Relaxed point defects in Mg3CdTe4 (P-4m2)

Each is one defect in a periodic cell, named by the atoms that it adds and removes. Nearby atoms may have rearranged, and its site needn't be the most stable one. Unless it was free, the lattice is the bulk crystal's, which may come from another functional.

Rh in place of one Mg atom (Cd6Mg17RhTe24, charge -2, atomic moments summing to 0.9 μB), relaxed in r2SCAN+rVV10:
48
Lattice="-9.1421 4.571 0 -9.1421 -9.1421 0 4.571 0 12.8945" pbc="T T T"
Mg -9.17 -4.63 0.038
Mg -9.13 -0.009 0.046
Mg -4.566 0 0.041
Mg -9.147 -9.072 0.056
Mg -13.719 -4.508 0.058
Mg -13.725 -0.082 0.056
Te -9.164 -6.844 1.64
Te -9.109 -2.303 1.622
Te -4.569 -2.304 1.616
Te -9.141 2.295 1.622
Te -4.615 2.291 1.62
Te -13.715 -2.289 1.662
Rh -6.881 -6.896 2.993
Mg -11.425 -6.832 3.192
Mg -11.44 -2.308 3.193
Mg -2.287 -2.286 3.23
Mg -6.844 -2.408 3.262
Mg -6.87 2.383 3.282
Te -6.852 -4.824 4.629
Te -15.986 -4.356 4.668
Te -11.421 -4.572 4.835
Te -11.443 -0.008 4.813
Te -6.856 -0.019 4.779
Te -2.265 0.007 4.81
Cd -13.814 -4.595 6.392
Cd -9.017 -4.596 6.375
Cd -4.71 -4.596 6.393
Cd 0.138 -0.033 6.396
Cd -9.146 -0.021 6.452
Cd -4.562 -0.014 6.451
Te -9.138 -6.878 8.118
Te -4.557 -6.876 8.126
Te -9.133 -2.305 8.123
Te -4.58 -2.301 8.125
Te 0.005 -2.314 8.139
Te -4.568 2.261 8.139
Mg -6.852 -6.863 9.694
Mg -11.427 -2.295 9.712
Mg -6.863 -2.28 9.719
Mg -2.29 -2.31 9.709
Mg -6.851 2.263 9.717
Mg -2.267 2.283 9.706
Te -11.435 -4.581 11.319
Te -6.878 -4.576 11.295
Te -2.299 -4.583 11.318
Te -6.849 -0.003 11.334
Te -2.277 -0.013 11.315
Te 2.28 -0.014 11.31

Rh in place of one Mg atom (Cd6Mg17RhTe24, atomic moments summing to 2.3 μB), relaxed in r2SCAN+rVV10:
48
Lattice="-9.1421 4.571 0 -9.1421 -9.1421 0 4.571 0 12.8945" pbc="T T T"
Mg -18.254 -4.567 0.018
Mg -13.73 -4.559 0.026
Mg -9.117 -4.58 0.015
Mg -4.599 -4.576 0.017
Te -9.178 -2.285 1.604
Te -4.58 -2.279 1.599
Te -9.14 2.278 1.6
Te -4.543 2.282 1.605
Te -9.067 -6.858 1.652
Te -13.804 -2.279 1.66
Mg -11.397 -6.854 3.215
Rh -6.866 -6.851 3.195
Mg -11.466 -2.279 3.214
Mg -6.876 -2.301 3.18
Mg -2.288 -2.278 3.198
Mg -6.844 2.306 3.183
Te -6.86 -4.656 4.718
Te -15.991 -4.481 4.716
Te -11.432 -4.567 4.796
Te -11.428 0.01 4.793
Te -6.861 0.001 4.773
Te -2.279 0 4.796
Cd -13.738 -4.556 6.434
Cd -9.122 -4.595 6.425
Cd -4.595 -4.589 6.422
Cd -4.58 -0.002 6.438
Cd 0.034 0.011 6.424
Cd -9.136 -0.006 6.451
Te -9.133 -6.861 8.118
Te -4.578 -6.852 8.12
Te -9.118 -2.303 8.098
Te -4.584 -2.296 8.092
Te 0.02 -2.277 8.099
Te -4.592 2.291 8.098
Mg -6.858 -6.845 9.717
Mg -11.414 -2.288 9.677
Mg -6.848 -2.293 9.709
Mg -2.284 -2.281 9.665
Mg -6.858 2.287 9.718
Mg -2.297 2.292 9.675
Te -11.418 -4.57 11.285
Te -6.856 -4.567 11.335
Te -2.285 -4.566 11.272
Te -6.874 -0.009 11.312
Te -2.292 0.001 11.277
Te 2.302 0.008 11.317
Mg -4.572 -0.006 12.889
Mg -0.005 0.006 12.886

Rh in place of one Mg atom (Cd6Mg17RhTe24, charge +2, atomic moments summing to 0.7 μB), relaxed in r2SCAN+rVV10:
48
Lattice="-9.1421 4.571 0 -9.1421 -9.1421 0 4.571 0 12.8945" pbc="T T T"
Te -9.224 -2.294 1.611
Te -4.59 -2.268 1.602
Te -13.899 -2.183 1.605
Te -9.123 2.279 1.622
Te -4.491 2.311 1.631
Te -8.914 -6.849 1.728
Mg -6.897 -2.31 3.12
Rh -6.799 -6.912 3.207
Mg -11.493 -2.255 3.228
Mg -2.292 -2.276 3.182
Mg -6.821 2.31 3.153
Mg -11.368 -6.871 3.271
Te -6.885 -4.819 4.687
Te -6.865 -0.01 4.746
Te -11.459 -4.554 4.771
Te -16.06 -4.371 4.785
Te -11.442 0.019 4.778
Te -2.273 -0.016 4.797
Cd -9.131 -0.004 6.43
Cd -4.596 -0.004 6.414
Cd -9.2 -4.641 6.459
Cd -4.525 -4.626 6.462
Cd -13.683 -4.536 6.495
Cd -0.089 0.005 6.543
Te -9.085 -2.322 8.05
Te -4.616 -2.306 8.048
Te -4.599 -6.854 8.146
Te 0.034 -2.305 8.111
Te -4.618 2.287 8.069
Te -9.146 -6.859 8.164
Mg -11.379 -2.301 9.635
Mg -2.305 -2.272 9.627
Mg -6.842 -2.311 9.716
Mg -6.847 2.311 9.743
Mg -2.338 2.28 9.682
Mg -6.869 -6.841 9.767
Te -2.29 -4.571 11.208
Te -11.411 -4.563 11.261
Te -6.843 -0.012 11.293
Te -2.297 -0.008 11.268
Te -6.838 -4.565 11.384
Te 2.318 0.029 11.371
Mg -0.027 -4.45 12.792
Mg -9.177 -4.59 12.891
Mg -4.486 -4.531 12.88
Mg -4.558 -0.004 12.891
Mg -0.025 0.025 12.891
Mg -4.494 4.515 12.892

Rh in place of one Mg atom (Cd6Mg17RhTe24, charge +3), loosely relaxed in HSE06:
48
Lattice="-9.1421 4.571 0 -9.1421 -9.1421 0 4.571 0 12.8945" pbc="T T T"
Te -9.232 -2.289 1.595
Te -4.589 -2.283 1.594
Te -9.135 2.267 1.597
Te -4.492 2.264 1.591
Te -8.948 -6.869 1.736
Te -13.951 -2.269 1.766
Mg -6.899 -2.231 3.07
Mg -6.821 2.248 3.07
Rh -6.881 -6.849 3.182
Mg -2.29 -2.285 3.155
Mg -11.43 -6.891 3.271
Mg -11.429 -2.257 3.283
Te -6.86 -4.818 4.626
Te -15.972 -4.319 4.613
Te -6.852 0.007 4.75
Te -11.441 -4.576 4.754
Te -11.429 0.031 4.771
Te -2.267 -0.031 4.769
Cd -9.124 0.014 6.433
Cd -4.573 -0.003 6.42
Cd -9.218 -4.633 6.473
Cd -4.475 -4.611 6.485
Cd -13.641 -4.53 6.506
Cd -0.086 0.038 6.496
Te -9.081 -2.315 8.042
Te -9.115 -6.858 8.142
Te -4.604 -6.85 8.14
Te -4.611 -2.3 8.063
Te 0.06 -2.266 8.082
Te -4.611 2.295 8.068
Mg -11.377 -2.299 9.627
Mg -2.281 -2.271 9.621
Mg -6.846 -2.312 9.722
Mg -2.318 2.284 9.672
Mg -6.861 -6.844 9.782
Mg -6.845 2.288 9.755
Te -2.294 -4.58 11.21
Te -2.309 -0.007 11.247
Te -11.412 -4.556 11.252
Te -6.892 -0.036 11.324
Te -6.859 -4.563 11.397
Te 2.315 0.018 11.358
Mg -0.076 -4.477 12.832
Mg -9.203 -4.646 12.883
Mg -4.496 -4.505 12.856
Mg -4.572 -0.003 12.86
Mg -0.032 -0.018 12.851
Mg -4.499 4.475 12.856

Rh in place of one Mg atom (Cd6Mg17RhTe24, charge +2, atomic moments summing to 0.7 μB), loosely relaxed in HSE06:
48
Lattice="-9.1421 4.571 0 -9.1421 -9.1421 0 4.571 0 12.8945" pbc="T T T"
Mg -13.749 -4.592 -0.001
Mg -9.058 4.517 0.003
Te -9.227 -2.29 1.608
Te -4.588 -2.267 1.597
Te -13.923 -2.181 1.608
Te -9.123 2.281 1.617
Te -4.486 2.311 1.628
Te -8.883 -6.842 1.747
Mg -6.896 -2.312 3.104
Mg -6.82 2.311 3.141
Rh -6.79 -6.924 3.195
Mg -11.498 -2.254 3.219
Mg -2.291 -2.276 3.173
Mg -11.367 -6.869 3.267
Te -6.894 -4.852 4.648
Te -6.868 -0.012 4.732
Te -11.455 -4.552 4.76
Te -16.071 -4.351 4.759
Te -11.439 0.017 4.767
Te -2.277 -0.015 4.786
Cd -9.134 -0.005 6.43
Cd -4.597 -0.005 6.414
Cd -9.205 -4.644 6.459
Cd -4.523 -4.633 6.457
Cd -13.682 -4.532 6.49
Cd -0.097 0.008 6.544
Te -9.088 -2.326 8.058
Te -4.616 -2.312 8.054
Te 0.031 -2.303 8.121
Te -4.616 2.291 8.076
Te -9.145 -6.857 8.172
Te -4.598 -6.856 8.154
Mg -11.38 -2.3 9.646
Mg -2.307 -2.272 9.64
Mg -6.844 -2.311 9.723
Mg -2.336 2.279 9.694
Mg -6.867 -6.842 9.777
Mg -6.846 2.312 9.752
Te -2.29 -4.573 11.218
Te -11.409 -4.562 11.269
Te -6.845 -0.012 11.3
Te -2.296 -0.008 11.277
Te -6.837 -4.565 11.394
Te 2.324 0.03 11.381
Mg -0.03 -4.448 12.794
Mg -4.483 -4.524 12.883
Mg -4.559 0 12.89
Mg -0.021 0.025 12.893

Rh in place of one Mg atom (Cd6Mg17RhTe24, charge +1, atomic moments summing to 1.5 μB), relaxed in HSE06:
48
Lattice="-9.1421 4.571 0 -9.1421 -9.1421 0 4.571 0 12.8945" pbc="T T T"
Mg -9.088 -4.609 0.011
Mg -13.761 -4.529 0.041
Mg -9.136 -0.036 0.005
Mg -4.597 0.046 0.001
Te -9.184 -2.331 1.611
Te -4.574 -2.253 1.589
Te -9.143 2.262 1.595
Te -4.538 2.329 1.625
Te -9.016 -6.937 1.66
Te -13.858 -2.169 1.668
Mg -6.862 -2.343 3.138
Mg -11.389 -6.87 3.217
Rh -6.864 -6.859 3.169
Mg -11.471 -2.26 3.214
Mg -2.288 -2.278 3.183
Mg -6.859 2.35 3.154
Te -6.775 -4.799 4.723
Te -16.068 -4.349 4.741
Te -6.856 -0.002 4.723
Te -11.435 -4.564 4.762
Te -11.407 0.015 4.78
Te -2.292 -0.006 4.782
Cd -9.139 -4.649 6.412
Cd -13.72 -4.509 6.438
Cd -9.111 -0.016 6.437
Cd -4.596 0.004 6.424
Cd -4.491 -4.601 6.49
Cd -0.065 0.012 6.497
Te -9.088 -2.338 8.062
Te -4.591 -2.285 8.097
Te 0.019 -2.299 8.108
Te -4.611 2.314 8.069
Te -9.146 -6.858 8.156
Te -4.573 -6.855 8.165
Mg -11.373 -2.304 9.667
Mg -6.848 -2.31 9.726
Mg -2.29 -2.277 9.675
Mg -6.855 2.295 9.722
Mg -2.33 2.292 9.685
Mg -6.866 -6.833 9.759
Te -11.418 -4.569 11.286
Te -2.285 -4.578 11.253
Te -6.852 -0.01 11.303
Te -2.3 0.004 11.283
Te 2.279 0.01 11.327
Te -6.861 -4.562 11.387
Mg -0.019 -4.491 12.845
Mg -4.553 4.512 12.864

Rh in place of one Mg atom (Cd6Mg17RhTe24, charge -1, atomic moments summing to 1.6 μB), relaxed in HSE06:
48
Lattice="-9.1421 4.571 0 -9.1421 -9.1421 0 4.571 0 12.8945" pbc="T T T"
Mg -13.7 -4.525 0.049
Mg -13.698 -0.042 0.039
Mg -9.137 -0.006 0.005
Mg -4.585 0.008 0.002
Mg -9.153 -9.081 0.069
Mg -9.141 -4.634 0.06
Te -13.597 -2.279 1.647
Te -9.078 -2.292 1.593
Te -4.566 -2.284 1.593
Te -9.156 2.284 1.597
Te -4.634 2.289 1.601
Te -9.22 -6.857 1.7
Rh -6.828 -6.855 2.941
Mg -11.504 -6.84 3.219
Mg -6.828 -2.352 3.235
Mg -11.348 -2.291 3.21
Mg -2.291 -2.281 3.204
Mg -6.892 2.356 3.237
Te -6.865 -4.744 4.646
Te -16.017 -4.395 4.648
Te -11.436 -4.563 4.818
Te -11.419 0.005 4.8
Te -6.86 0.001 4.775
Te -2.3 0.001 4.803
Cd -9.064 -4.602 6.384
Cd -4.66 -4.608 6.367
Cd -13.812 -4.535 6.377
Cd 0.073 0.027 6.384
Cd -9.135 -0.001 6.47
Cd -4.587 -0.007 6.467
Te -9.144 -6.856 8.131
Te -4.574 -6.854 8.125
Te -9.126 -2.313 8.116
Te -4.581 -2.324 8.104
Te 0.01 -2.26 8.115
Te -4.585 2.316 8.103
Mg -6.858 -6.851 9.713
Mg -11.422 -2.293 9.702
Mg -6.849 -2.296 9.717
Mg -2.29 -2.308 9.692
Mg -6.853 2.296 9.711
Mg -2.299 2.317 9.7
Te -11.433 -4.558 11.338
Te -6.848 -4.575 11.32
Te -2.28 -4.585 11.32
Te -6.852 0.005 11.297
Te -2.293 0 11.275
Te 2.289 0.003 11.318

Rh in place of one Mg atom (Cd6Mg17RhTe24, charge -2, atomic moments summing to 0.9 μB), relaxed in HSE06:
48
Lattice="-9.1421 4.571 0 -9.1421 -9.1421 0 4.571 0 12.8945" pbc="T T T"
Mg -9.17 -4.636 0.045
Mg -9.134 -0.012 0.049
Mg -4.565 0.003 0.043
Mg -9.151 -9.064 0.062
Mg -13.715 -4.503 0.063
Mg -13.722 -0.085 0.063
Te -9.159 -6.843 1.639
Te -9.107 -2.304 1.62
Te -4.569 -2.302 1.613
Te -9.141 2.296 1.616
Te -4.615 2.293 1.62
Te -13.718 -2.288 1.658
Rh -6.879 -6.9 2.98
Mg -11.415 -6.831 3.177
Mg -11.448 -2.311 3.177
Mg -2.285 -2.289 3.22
Mg -6.844 -2.411 3.261
Mg -6.87 2.386 3.276
Te -6.853 -4.815 4.632
Te -15.987 -4.368 4.667
Te -11.422 -4.574 4.824
Te -11.444 -0.011 4.804
Te -6.856 -0.017 4.771
Te -2.266 0.007 4.799
Cd -13.812 -4.592 6.388
Cd -9.022 -4.597 6.371
Cd -4.708 -4.599 6.389
Cd -4.562 -0.014 6.449
Cd 0.133 -0.026 6.394
Cd -9.148 -0.024 6.451
Te -9.135 -6.875 8.124
Te -4.56 -6.875 8.131
Te -9.135 -2.31 8.131
Te -4.576 -2.306 8.128
Te 0.004 -2.308 8.141
Te -4.565 2.268 8.142
Mg -6.85 -6.863 9.704
Mg -11.429 -2.296 9.721
Mg -6.86 -2.28 9.725
Mg -2.289 -2.311 9.719
Mg -6.85 2.263 9.721
Mg -2.266 2.285 9.715
Te -11.436 -4.581 11.326
Te -6.876 -4.574 11.296
Te -2.297 -4.582 11.325
Te -6.851 -0.001 11.335
Te -2.279 -0.013 11.321
Te 2.279 -0.019 11.311

Rh in place of one Mg atom (Cd6Mg17RhTe24, charge -3), relaxed in HSE06:
48
Lattice="-9.1421 4.571 0 -9.1421 -9.1421 0 4.571 0 12.8945" pbc="T T T"
Mg -4.531 0.001 0.048
Mg -9.105 -9.061 0.102
Mg -9.199 -4.627 0.078
Mg -13.759 -4.501 0.091
Mg -13.748 -0.09 0.107
Mg -9.131 -0.014 0.061
Te -9.142 -6.84 1.646
Te -9.096 -2.291 1.645
Te -4.578 -2.292 1.632
Te -9.14 2.284 1.627
Te -4.613 2.28 1.625
Te -13.729 -2.3 1.673
Rh -6.878 -6.99 2.868
Mg -11.4 -6.811 3.175
Mg -11.457 -2.312 3.185
Mg -2.287 -2.292 3.232
Mg -6.843 -2.446 3.326
Mg -6.865 2.343 3.291
Te -6.85 -4.945 4.475
Te -15.978 -4.378 4.555
Te -11.402 -4.565 4.838
Te -11.466 -0.005 4.819
Te -6.858 -0.04 4.813
Te -2.261 0.014 4.798
Cd -13.85 -4.602 6.337
Cd -8.914 -4.53 6.318
Cd -4.826 -4.527 6.345
Cd 0.196 -0.045 6.353
Cd -9.175 -0.015 6.47
Cd -4.544 0.001 6.471
Te -9.113 -6.865 8.079
Te -4.576 -6.856 8.085
Te -9.154 -2.287 8.167
Te -4.578 -2.277 8.17
Te 0.002 -2.303 8.17
Te -4.555 2.281 8.16
Mg -6.844 -6.856 9.678
Mg -11.476 -2.28 9.718
Mg -6.842 2.263 9.735
Mg -2.225 2.28 9.691
Mg -6.876 -2.266 9.753
Mg -2.287 -2.311 9.752
Te -11.439 -4.586 11.301
Te -6.901 -4.577 11.302
Te -2.261 -0.001 11.341
Te 2.312 -0.01 11.313
Te -2.321 -4.581 11.353
Te -6.861 0.012 11.369

Co in place of one Cd atom (Cd5CoMg18Te24, charge +1, atomic moments summing to 3.3 μB), relaxed in r2SCAN+rVV10:
48
Lattice="-9.1421 4.571 0 -9.1421 -9.1421 0 4.571 0 12.8945" pbc="T T T"
Mg -13.7 -4.584 0.014
Mg -4.576 -4.572 0.042
Mg -4.585 0.006 0.044
Te -9.143 -6.865 1.556
Te -13.75 -2.311 1.637
Te -9.16 -2.291 1.576
Te -9.134 2.294 1.587
Te -4.544 -2.273 1.657
Te -4.57 2.29 1.671
Mg -11.383 -6.86 3.208
Mg -6.911 -6.875 3.216
Mg -11.433 -2.278 3.19
Mg -6.876 -2.298 3.185
Mg -2.235 -2.264 3.232
Mg -6.887 2.289 3.224
Te -11.495 -4.576 4.791
Te -6.871 -4.583 4.791
Te -11.414 0.007 4.795
Te -6.79 -0.005 4.792
Te -16.196 -4.58 4.96
Te -2.095 0.019 4.961
Cd -9.182 -4.568 6.406
Cd -4.572 -4.572 6.437
Cd -9.102 -0.008 6.407
Cd -13.766 -4.565 6.47
Cd -4.519 -0.013 6.474
Co -0.001 -0.002 6.468
Te -9.162 -7.014 7.929
Te 0.011 -2.134 7.926
Te -4.583 -6.848 8.113
Te -9.14 -2.288 8.087
Te -4.554 -2.3 8.118
Te -4.582 2.284 8.115
Mg -6.886 -6.902 9.66
Mg -11.42 -2.282 9.688
Mg -6.86 -2.29 9.688
Mg -2.254 -2.255 9.671
Mg -6.882 2.3 9.684
Mg -2.278 2.254 9.675
Te -6.884 -4.605 11.247
Te -11.387 -4.593 11.257
Te -2.251 -4.547 11.266
Te -6.894 0.009 11.272
Te -2.277 0 11.302
Te 2.255 -0.007 11.3
Mg -13.697 -4.585 12.844
Mg -4.572 -4.568 12.838
Mg -4.593 0.003 12.873

Co in place of one Cd atom (Cd5CoMg18Te24, charge +3, atomic moments summing to 1.9 μB), relaxed in r2SCAN+rVV10:
48
Lattice="-9.1421 4.571 0 -9.1421 -9.1421 0 4.571 0 12.8945" pbc="T T T"
Mg -13.701 -4.591 0.018
Mg -4.58 -4.574 0.041
Mg -4.582 0.001 0.06
Te -9.142 -6.862 1.542
Te -13.729 -2.305 1.629
Te -9.154 -2.29 1.583
Te -9.119 2.297 1.58
Te -4.543 -2.28 1.657
Te -4.555 2.291 1.683
Mg -11.355 -6.872 3.195
Mg -6.89 -6.852 3.169
Mg -11.416 -2.291 3.18
Mg -6.869 -2.28 3.172
Mg -2.223 -2.294 3.193
Mg -6.87 2.297 3.206
Te -11.524 -4.586 4.8
Te -6.881 -4.571 4.8
Te -11.406 0.007 4.816
Te -6.76 0.015 4.808
Te -16.245 -4.538 4.918
Te -2.054 -0.015 4.934
Cd -9.192 -4.586 6.397
Cd -4.57 -4.574 6.436
Cd -9.072 0.005 6.402
Co 0.008 -0.009 6.448
Cd -13.796 -4.569 6.47
Cd -4.473 -0.016 6.481
Te -9.17 -7.07 7.938
Te -0.033 -2.069 7.948
Te -4.607 -6.849 8.108
Te -9.151 -2.289 8.077
Te -4.556 -2.292 8.12
Te -4.602 2.286 8.104
Mg -6.891 -6.883 9.692
Mg -11.429 -2.299 9.705
Mg -6.856 -2.278 9.709
Mg -2.261 -2.279 9.723
Mg -2.286 2.23 9.687
Mg -6.879 2.318 9.707
Te -11.388 -4.61 11.244
Te -6.895 -4.588 11.253
Te -2.263 -4.571 11.274
Te -6.908 0.025 11.268
Te -2.287 -0.002 11.32
Te 2.243 0.008 11.305
Mg -13.684 -4.585 12.833
Mg -4.578 -4.561 12.838
Mg -4.606 -0.008 12.874

Co in place of one Cd atom (Cd5CoMg18Te24, charge -1, atomic moments summing to 1.9 μB), relaxed in r2SCAN+rVV10:
48
Lattice="-9.1421 4.571 0 -9.1421 -9.1421 0 4.571 0 12.8945" pbc="T T T"
Mg -13.706 -4.593 0.013
Mg -4.567 -4.554 0.015
Mg -4.576 0.004 0.009
Te -9.156 -6.861 1.591
Te -13.717 -2.288 1.599
Te -9.154 -2.29 1.582
Te -4.557 -2.273 1.642
Te -9.156 2.285 1.604
Te -4.557 2.274 1.643
Mg -6.87 -6.879 3.214
Mg -11.429 -2.289 3.212
Mg -6.873 -2.271 3.214
Mg -6.87 2.316 3.23
Mg -11.408 -6.932 3.283
Mg -2.268 -2.204 3.287
Te -16.112 -4.558 4.826
Te -11.441 -4.575 4.791
Te -6.877 -4.571 4.787
Te -11.409 0.004 4.791
Te -6.838 0.01 4.805
Te -2.055 0.002 4.951
Cd -13.783 -4.58 6.399
Cd -4.571 -4.572 6.439
Cd -4.461 0.011 6.384
Co 0.125 -0.037 6.432
Cd -9.162 -4.684 6.5
Cd -9.126 0.094 6.504
Te -9.177 -7.058 7.986
Te -0.044 -2.118 8.02
Te -4.588 -6.865 8.11
Te -9.152 -2.296 8.076
Te -4.585 -2.277 8.107
Te -4.597 2.287 8.107
Mg -6.946 -6.882 9.617
Mg -6.935 2.304 9.628
Mg -2.258 2.266 9.628
Mg -11.425 -2.293 9.68
Mg -6.881 -2.287 9.675
Mg -2.266 -2.279 9.659
Te -11.409 -4.593 11.277
Te -6.878 -4.594 11.259
Te -2.279 -4.569 11.289
Te -6.879 0.015 11.269
Te -2.294 0.002 11.299
Te 2.276 0 11.288
Mg -4.589 -4.586 12.868
Mg -4.591 0.012 12.879
Mg -4.568 4.563 12.876

Co in place of one Cd atom (Cd5CoMg18Te24, charge -3, atomic moments summing to 1.8 μB), loosely relaxed in r2SCAN+rVV10:
48
Lattice="-9.1421 4.571 0 -9.1421 -9.1421 0 4.571 0 12.8945" pbc="T T T"
Mg -18.239 -4.582 0.013
Mg -9.181 0.01 0.022
Te -9.128 -6.858 1.595
Te -13.729 -2.3 1.589
Te -9.158 -2.297 1.596
Te -4.551 -2.272 1.581
Te -9.156 2.29 1.625
Te -4.586 2.291 1.623
Mg -11.443 -2.296 3.238
Mg -6.845 -2.282 3.212
Mg -11.418 -6.913 3.257
Mg -6.858 -6.918 3.273
Mg -2.298 -2.223 3.282
Mg -6.876 2.345 3.283
Te -11.341 -4.588 4.764
Te -6.879 -4.574 4.769
Te -11.404 0.005 4.782
Te -6.941 0.001 4.757
Te -16.182 -4.566 4.911
Te -2.111 0.007 4.894
Cd -13.74 -4.587 6.32
Cd -4.547 0.016 6.329
Co -0.014 -0.024 6.274
Cd -4.574 -4.571 6.408
Cd -9.116 -4.822 6.699
Cd -9.145 0.239 6.694
Te -9.151 -7.296 8.05
Te -9.146 -2.286 8.039
Te -4.566 -6.859 8.107
Te -4.579 -2.287 8.111
Te 0 -1.87 8.062
Te -4.582 2.292 8.114
Mg -6.926 -6.91 9.605
Mg -11.385 -2.283 9.644
Mg -6.904 -2.296 9.642
Mg -2.227 -2.246 9.615
Mg -2.236 2.226 9.605
Mg -6.914 2.335 9.624
Te -11.407 -4.596 11.251
Te -6.859 -4.601 11.259
Te -2.282 -4.553 11.27
Te -6.871 0.008 11.265
Te -2.331 -0.008 11.336
Te 2.33 0.009 11.338
Mg -9.137 -4.587 12.878
Mg -4.576 -4.58 12.875
Mg -9.143 -0.003 12.886
Mg -0.002 0.024 12.874

Co in place of one Cd atom (Cd5CoMg18Te24, charge -2, atomic moments summing to 1.4 μB), loosely relaxed in r2SCAN+rVV10:
48
Lattice="-9.1421 4.571 0 -9.1421 -9.1421 0 4.571 0 12.8945" pbc="T T T"
Mg -13.717 -4.584 0.015
Mg -4.568 -4.572 0.027
Mg -4.578 0.018 0.015
Te -9.138 -6.867 1.588
Te -13.73 -2.297 1.63
Te -9.152 -2.289 1.57
Te -4.564 -2.274 1.631
Te -9.152 2.291 1.599
Te -4.59 2.291 1.655
Mg -11.419 -2.286 3.22
Mg -6.878 -2.271 3.219
Mg -11.409 -6.931 3.261
Mg -6.882 -6.941 3.28
Mg -2.274 -2.198 3.28
Mg -6.894 2.375 3.285
Te -11.371 -4.579 4.765
Te -6.865 -4.575 4.782
Te -11.423 0.011 4.789
Te -6.918 0.016 4.774
Te -16.196 -4.565 4.947
Te -2.07 0.01 4.92
Cd -13.764 -4.603 6.346
Cd -4.505 0.014 6.339
Co -0.006 -0.049 6.363
Cd -9.135 -4.716 6.539
Cd -4.575 -4.575 6.453
Cd -9.149 0.145 6.541
Te -9.143 -7.124 7.964
Te 0.003 -2.043 8.01
Te -4.573 -6.87 8.113
Te -9.142 -2.284 8.078
Te -4.571 -2.284 8.117
Te -4.573 2.282 8.12
Mg -6.937 -6.89 9.604
Mg -2.225 -2.274 9.623
Mg -6.904 2.306 9.624
Mg -2.223 2.256 9.594
Mg -11.42 -2.286 9.673
Mg -6.867 -2.295 9.676
Te -11.403 -4.594 11.261
Te -6.88 -4.602 11.27
Te -2.268 -4.564 11.288
Te -6.875 0.006 11.281
Te -2.284 -0.001 11.294
Te 2.282 0.006 11.305
Mg -13.7 -4.579 12.872
Mg -4.581 -4.591 12.867
Mg -4.575 0.018 12.877

Co in place of one Cd atom (Cd5CoMg18Te24, atomic moments summing to 2.6 μB), relaxed in r2SCAN+rVV10:
48
Lattice="-9.1421 4.571 0 -9.1421 -9.1421 0 4.571 0 12.8945" pbc="T T T"
Mg -13.705 -4.589 0.016
Mg -4.574 -4.571 0.029
Mg -4.58 0.008 0.029
Te -9.149 -6.86 1.574
Te -13.748 -2.303 1.623
Te -9.157 -2.291 1.579
Te -4.546 -2.278 1.638
Te -9.137 2.286 1.594
Te -4.574 2.285 1.658
Mg -11.401 -6.884 3.232
Mg -6.9 -6.888 3.233
Mg -11.438 -2.289 3.192
Mg -6.868 -2.288 3.189
Mg -2.25 -2.257 3.243
Mg -6.882 2.309 3.245
Te -11.482 -4.573 4.788
Te -6.872 -4.574 4.784
Te -11.414 -0.005 4.788
Te -6.805 -0.008 4.791
Te -16.177 -4.571 4.905
Te -2.112 0.002 4.906
Cd -13.787 -4.574 6.441
Cd -9.175 -4.61 6.435
Cd -4.573 -4.573 6.438
Cd -9.111 0.034 6.437
Cd -4.5 -0.003 6.443
Co -0.002 0.001 6.463
Te -9.15 -7.004 7.985
Te 0.004 -2.143 7.983
Te -4.572 -6.856 8.112
Te -9.14 -2.289 8.082
Te -4.562 -2.292 8.115
Te -4.578 2.283 8.116
Mg -6.893 -6.885 9.649
Mg -11.416 -2.286 9.688
Mg -6.863 -2.289 9.685
Mg -2.246 -2.264 9.656
Mg -6.894 2.303 9.662
Mg -2.261 2.26 9.656
Te -11.399 -4.593 11.269
Te -6.877 -4.595 11.264
Te -2.26 -4.552 11.273
Te -6.885 0.01 11.274
Te -2.28 -0.001 11.298
Te 2.268 -0.001 11.297
Mg -4.571 -4.574 12.853
Mg -4.588 0.004 12.873
Mg -4.559 4.561 12.863

Co in place of one Cd atom (Cd5CoMg18Te24, charge +2, atomic moments summing to 1.3 μB), relaxed in r2SCAN+rVV10:
48
Lattice="-9.1421 4.571 0 -9.1421 -9.1421 0 4.571 0 12.8945" pbc="T T T"
Mg -13.706 -4.59 0.016
Mg -4.573 -4.572 0.037
Mg -4.581 0.003 0.058
Te -9.144 -6.854 1.545
Te -13.741 -2.306 1.624
Te -9.156 -2.294 1.587
Te -9.118 2.29 1.577
Te -4.535 -2.281 1.66
Te -4.558 2.287 1.672
Mg -11.364 -6.863 3.197
Mg -6.903 -6.85 3.178
Mg -11.433 -2.288 3.18
Mg -6.867 -2.291 3.179
Mg -2.213 -2.295 3.205
Mg -6.872 2.299 3.211
Te -11.525 -4.585 4.801
Te -6.88 -4.579 4.8
Te -11.401 -0.002 4.807
Te -6.755 0.006 4.806
Te -16.24 -4.551 4.905
Te -2.057 -0.003 4.923
Cd -9.195 -4.591 6.393
Cd -4.574 -4.565 6.434
Cd -9.081 0.017 6.395
Cd -13.808 -4.56 6.474
Cd -4.467 -0.025 6.485
Co 0.005 0 6.454
Te -9.19 -7.059 7.961
Te -0.007 -2.086 7.957
Te -4.61 -6.848 8.114
Te -9.145 -2.288 8.081
Te -4.539 -2.298 8.128
Te -4.598 2.283 8.103
Mg -6.895 -6.896 9.685
Mg -11.432 -2.284 9.692
Mg -6.855 -2.286 9.689
Mg -2.255 -2.26 9.709
Mg -2.295 2.237 9.701
Mg -6.882 2.313 9.704
Te -11.396 -4.597 11.249
Te -6.894 -4.595 11.25
Te -2.254 -4.558 11.271
Te -6.896 0.012 11.265
Te -2.283 -0.006 11.324
Te 2.251 -0.001 11.31
Mg -13.689 -4.578 12.845
Mg -4.576 -4.561 12.831
Mg -4.602 -0.008 12.875
